Relaxed structures: P-3m1 MgCl2(0001) on P42/mnm MgH2(110)

8 cells of MgCl2(0001) on 5 of MgH2(110), with [1-100] along [1-10]; the film is strained by +3.3% and +0.9% in the plane and −1.2% along its normal. The learned potential PET-MAD placed the film on the substrate, for up to three pairs of terminations. DFT then relaxed up to 6 Å on each side of the interface, with the rest of the substrate held and the rest of the film rigid, and the same atoms of each slab alone.

The interface (64 Cl, 120 H and 92 Mg atoms), relaxed in r2SCAN+rVV10:
276
Lattice="0 6.3181 0 -14.9384 0 0 0 0 53.76" pbc="T T F"
H -14.927 6.309 6.607
H -11.939 6.309 6.607
H -8.951 6.309 6.607
H -5.964 6.309 6.607
H -2.976 6.309 6.607
Mg -13.435 6.31 7.704
Mg -10.447 6.31 7.704
Mg -7.459 6.31 7.704
Mg -4.472 6.31 7.704
Mg -1.484 6.31 7.704
H -13.441 1.965 7.839
H -10.453 1.965 7.839
H -7.466 1.965 7.839
H -4.478 1.965 7.839
H -1.49 1.965 7.839
H -13.441 4.335 7.818
H -10.454 4.335 7.818
H -7.466 4.335 7.818
H -4.478 4.335 7.818
H -1.491 4.335 7.818
Mg -14.934 3.152 8.066
Mg -11.946 3.152 8.066
Mg -8.959 3.152 8.066
Mg -5.971 3.152 8.066
Mg -2.983 3.152 8.066
H -11.95 6.309 9.121
H -8.962 6.309 9.121
H -5.975 6.309 9.121
H -2.987 6.309 9.121
H 0.001 6.309 9.121
H -11.949 3.158 9.908
H -8.962 3.158 9.908
H -5.974 3.158 9.908
H -2.986 3.158 9.908
H 0.001 3.158 9.908
Mg -14.937 6.312 11.037
Mg -11.949 6.312 11.037
Mg -8.961 6.312 11.037
Mg -5.973 6.312 11.037
Mg -2.986 6.312 11.037
H -13.444 1.239 11.105
H -10.456 1.239 11.105
H -7.468 1.239 11.105
H -4.481 1.239 11.105
H -1.493 1.239 11.105
Mg -13.445 3.153 11.143
Mg -10.457 3.153 11.143
Mg -7.469 3.153 11.143
Mg -4.482 3.153 11.143
Mg -1.494 3.153 11.143
H -13.444 5.068 11.111
H -10.456 5.068 11.111
H -7.468 5.068 11.111
H -4.481 5.068 11.111
H -1.493 5.068 11.111
H -11.951 3.159 12.32
H -8.963 3.159 12.32
H -5.975 3.159 12.32
H -2.988 3.159 12.32
H 0 3.159 12.32
H -11.951 0 13.013
H -8.963 0 13.013
H -5.975 0 13.013
H -2.988 0 13.013
H 0 0 13.013
Mg -13.445 0 14.246
Mg -10.457 0 14.246
Mg -7.469 0 14.246
Mg -4.481 0 14.246
Mg -1.494 0 14.246
H -13.445 1.926 14.246
H -10.457 1.926 14.246
H -7.469 1.926 14.246
H -4.481 1.926 14.246
H -1.494 1.926 14.246
Mg -11.951 3.159 14.246
Mg -8.963 3.159 14.246
Mg -5.975 3.159 14.246
Mg -2.988 3.159 14.246
Mg 0 3.159 14.246
H -13.445 4.392 14.246
H -10.457 4.392 14.246
H -7.469 4.392 14.246
H -4.481 4.392 14.246
H -1.494 4.392 14.246
H -11.951 0 15.479
H -8.963 0 15.479
H -5.975 0 15.479
H -2.988 0 15.479
H 0 0 15.479
H -11.951 3.159 16.172
H -8.963 3.159 16.172
H -5.975 3.159 16.172
H -2.988 3.159 16.172
H 0 3.159 16.172
Mg -11.951 0 17.405
Mg -8.963 0 17.405
Mg -5.975 0 17.405
Mg -2.988 0 17.405
Mg 0 0 17.405
H -13.445 1.233 17.405
H -10.457 1.233 17.405
H -7.469 1.233 17.405
H -4.481 1.233 17.405
H -1.494 1.233 17.405
Mg -13.445 3.159 17.405
Mg -10.457 3.159 17.405
Mg -7.469 3.159 17.405
Mg -4.481 3.159 17.405
Mg -1.494 3.159 17.405
H -13.445 5.085 17.405
H -10.457 5.085 17.405
H -7.469 5.085 17.405
H -4.481 5.085 17.405
H -1.494 5.085 17.405
H -11.951 3.159 18.639
H -8.963 3.159 18.639
H -5.975 3.159 18.639
H -2.988 3.159 18.639
H 0 3.159 18.639
H -11.951 0 19.331
H -8.963 0 19.331
H -5.975 0 19.331
H -2.988 0 19.331
H 0 0 19.331
Mg -13.444 0.001 20.516
Mg -10.457 0.002 20.517
Mg -7.47 0.001 20.516
Mg -4.481 0 20.518
Mg -1.494 0 20.518
H -10.457 1.917 20.545
H -13.44 4.406 20.536
H -10.457 4.407 20.543
H -7.473 4.406 20.537
H -4.483 4.405 20.526
H -1.492 4.405 20.526
H -13.447 1.917 20.553
H -7.466 1.917 20.553
H -4.479 1.916 20.565
H -1.496 1.916 20.565
Mg -11.95 3.161 20.599
Mg -8.963 3.162 20.599
Mg -5.975 3.168 20.597
Mg -2.987 3.171 20.598
Mg 0.001 3.168 20.597
H -11.949 0.008 21.771
H -8.964 0.008 21.772
H -14.936 6.288 21.767
H -5.978 6.289 21.767
H -2.987 6.267 21.771
H -11.948 3.17 22.501
H -8.965 3.172 22.502
H -5.975 3.212 22.497
H -2.987 3.229 22.502
H 0.001 3.215 22.497
Mg -11.951 0.011 23.627
Mg -8.962 0.011 23.628
Mg -5.976 0.015 23.62
Mg -2.987 0.025 23.627
Mg 0.001 0.015 23.62
H -4.493 1.195 23.709
H -1.482 1.194 23.708
H -13.431 1.203 23.814
H -7.481 1.204 23.818
H -10.457 5.152 23.808
H -10.456 1.208 23.891
Mg -4.481 3.146 23.87
Mg -1.493 3.144 23.871
Mg -13.444 3.173 23.874
Mg -10.456 3.192 23.885
Mg -7.468 3.175 23.875
H -13.458 5.147 23.865
H -7.455 5.148 23.862
H -4.472 5.142 23.958
H -1.502 5.142 23.96
H -2.987 2.937 24.948
H -5.972 3.067 24.953
H -0.001 3.06 24.953
H -11.956 3.242 24.968
H -8.957 3.25 24.968
Cl -12.341 1.401 27.261
Cl -8.606 1.401 27.261
Cl -4.87 1.412 27.26
Cl -1.138 1.413 27.261
Cl -10.472 4.645 27.305
Cl -14.197 4.657 27.304
Cl -6.75 4.656 27.304
Cl -3.004 4.666 27.302
Mg -14.208 2.502 28.572
Mg -10.473 2.499 28.577
Mg -6.739 2.502 28.572
Mg -3.004 2.506 28.567
Mg -12.339 5.661 28.669
Mg -8.607 5.66 28.669
Mg -4.872 5.67 28.669
Mg -1.136 5.671 28.669
Cl -12.341 3.525 29.944
Cl -8.606 3.525 29.944
Cl -4.871 3.533 29.936
Cl -1.137 3.534 29.937
Cl -14.209 0.422 29.981
Cl -10.473 0.416 29.981
Cl -6.737 0.422 29.98
Cl -3.004 0.427 29.981
Cl -12.341 1.416 33.03
Cl -8.607 1.416 33.03
Cl -4.872 1.416 33.03
Cl -1.138 1.416 33.03
Cl -14.209 4.575 33.03
Cl -10.474 4.575 33.03
Cl -6.74 4.575 33.03
Cl -3.005 4.575 33.03
Mg -14.209 2.467 34.368
Mg -10.474 2.467 34.368
Mg -6.74 2.467 34.368
Mg -3.005 2.467 34.368
Mg -12.342 5.626 34.368
Mg -8.607 5.626 34.368
Mg -4.872 5.626 34.368
Mg -1.138 5.626 34.368
Cl -14.209 0.36 35.706
Cl -10.474 0.36 35.706
Cl -6.74 0.36 35.706
Cl -3.005 0.36 35.706
Cl -12.342 3.519 35.706
Cl -8.607 3.519 35.706
Cl -4.872 3.519 35.706
Cl -1.138 3.519 35.706
Cl -12.341 1.416 38.804
Cl -8.607 1.416 38.804
Cl -4.872 1.416 38.804
Cl -1.138 1.416 38.804
Cl -14.209 4.575 38.804
Cl -10.474 4.575 38.804
Cl -6.74 4.575 38.804
Cl -3.005 4.575 38.804
Mg -14.209 2.467 40.142
Mg -10.474 2.467 40.142
Mg -6.74 2.467 40.142
Mg -3.005 2.467 40.142
Mg -12.342 5.626 40.142
Mg -8.607 5.626 40.142
Mg -4.872 5.626 40.142
Mg -1.138 5.626 40.142
Cl -14.209 0.36 41.48
Cl -10.474 0.36 41.48
Cl -6.74 0.36 41.48
Cl -3.005 0.36 41.48
Cl -12.342 3.519 41.48
Cl -8.607 3.519 41.48
Cl -4.872 3.519 41.48
Cl -1.138 3.519 41.48
Cl -12.348 1.386 44.564
Cl -8.613 1.386 44.564
Cl -4.879 1.386 44.564
Cl -1.144 1.386 44.564
Cl -14.215 4.545 44.564
Cl -10.481 4.545 44.564
Cl -6.746 4.545 44.564
Cl -3.011 4.545 44.564
Mg -14.218 2.437 45.901
Mg -10.483 2.437 45.901
Mg -6.748 2.437 45.901
Mg -3.014 2.437 45.901
Mg -12.35 5.596 45.901
Mg -8.616 5.596 45.901
Mg -4.881 5.596 45.901
Mg -1.146 5.596 45.901
Cl -14.214 0.331 47.25
Cl -10.479 0.331 47.25
Cl -6.745 0.331 47.25
Cl -3.01 0.331 47.25
Cl -12.347 3.491 47.25
Cl -8.612 3.491 47.25
Cl -4.878 3.491 47.25
Cl -1.143 3.491 47.25

The strained slab of P-3m1 MgCl2(0001) alone (64 Cl and 32 Mg atoms), relaxed in r2SCAN+rVV10:
96
Lattice="0 6.3181 0 -14.9384 0 0 0 0 33.6" pbc="T T F"
Cl -12.348 1.459 6.811
Cl -8.613 1.461 6.813
Cl -4.876 1.46 6.811
Cl -1.144 1.459 6.81
Cl -14.213 4.619 6.811
Cl -10.479 4.62 6.81
Cl -6.744 4.619 6.812
Cl -3.009 4.619 6.812
Mg -14.216 2.513 8.158
Mg -10.483 2.514 8.158
Mg -6.745 2.513 8.158
Mg -3.01 2.514 8.159
Mg -12.347 5.672 8.157
Mg -8.613 5.673 8.158
Mg -4.877 5.672 8.158
Mg -1.142 5.673 8.158
Cl -14.211 0.402 9.495
Cl -10.479 0.403 9.492
Cl -6.743 0.401 9.494
Cl -3.008 0.402 9.495
Cl -12.348 3.564 9.496
Cl -8.611 3.562 9.494
Cl -4.878 3.562 9.495
Cl -1.142 3.563 9.495
Cl -12.339 1.418 12.57
Cl -8.604 1.418 12.57
Cl -4.87 1.418 12.57
Cl -1.135 1.418 12.57
Cl -14.206 4.577 12.57
Cl -10.471 4.577 12.57
Cl -6.737 4.577 12.57
Cl -3.002 4.577 12.57
Mg -14.206 2.469 13.908
Mg -10.472 2.469 13.908
Mg -6.737 2.469 13.908
Mg -3.002 2.469 13.908
Mg -12.339 5.628 13.908
Mg -8.604 5.628 13.908
Mg -4.87 5.628 13.908
Mg -1.135 5.628 13.908
Cl -14.206 0.362 15.246
Cl -10.472 0.362 15.246
Cl -6.737 0.362 15.246
Cl -3.002 0.362 15.246
Cl -12.339 3.521 15.246
Cl -8.604 3.521 15.246
Cl -4.87 3.521 15.246
Cl -1.135 3.521 15.246
Cl -12.339 1.418 18.345
Cl -8.604 1.418 18.345
Cl -4.87 1.418 18.345
Cl -1.135 1.418 18.345
Cl -14.206 4.577 18.345
Cl -10.471 4.577 18.345
Cl -6.737 4.577 18.345
Cl -3.002 4.577 18.345
Mg -14.206 2.469 19.683
Mg -10.472 2.469 19.683
Mg -6.737 2.469 19.683
Mg -3.002 2.469 19.683
Mg -12.339 5.628 19.683
Mg -8.604 5.628 19.683
Mg -4.87 5.628 19.683
Mg -1.135 5.628 19.683
Cl -14.206 0.362 21.021
Cl -10.472 0.362 21.021
Cl -6.737 0.362 21.021
Cl -3.002 0.362 21.021
Cl -12.339 3.521 21.021
Cl -8.604 3.521 21.021
Cl -4.87 3.521 21.021
Cl -1.135 3.521 21.021
Cl -12.345 1.389 24.104
Cl -8.611 1.389 24.104
Cl -4.876 1.389 24.104
Cl -1.141 1.389 24.104
Cl -14.213 4.548 24.104
Cl -10.478 4.548 24.104
Cl -6.743 4.548 24.104
Cl -3.009 4.548 24.104
Mg -14.215 2.44 25.441
Mg -10.48 2.44 25.441
Mg -6.745 2.44 25.441
Mg -3.011 2.44 25.441
Mg -12.348 5.599 25.441
Mg -8.613 5.599 25.441
Mg -4.878 5.599 25.441
Mg -1.144 5.599 25.441
Cl -14.211 0.334 26.79
Cl -10.477 0.334 26.79
Cl -6.742 0.334 26.79
Cl -3.007 0.334 26.79
Cl -12.344 3.493 26.79
Cl -8.609 3.493 26.79
Cl -4.875 3.493 26.79
Cl -1.14 3.493 26.79
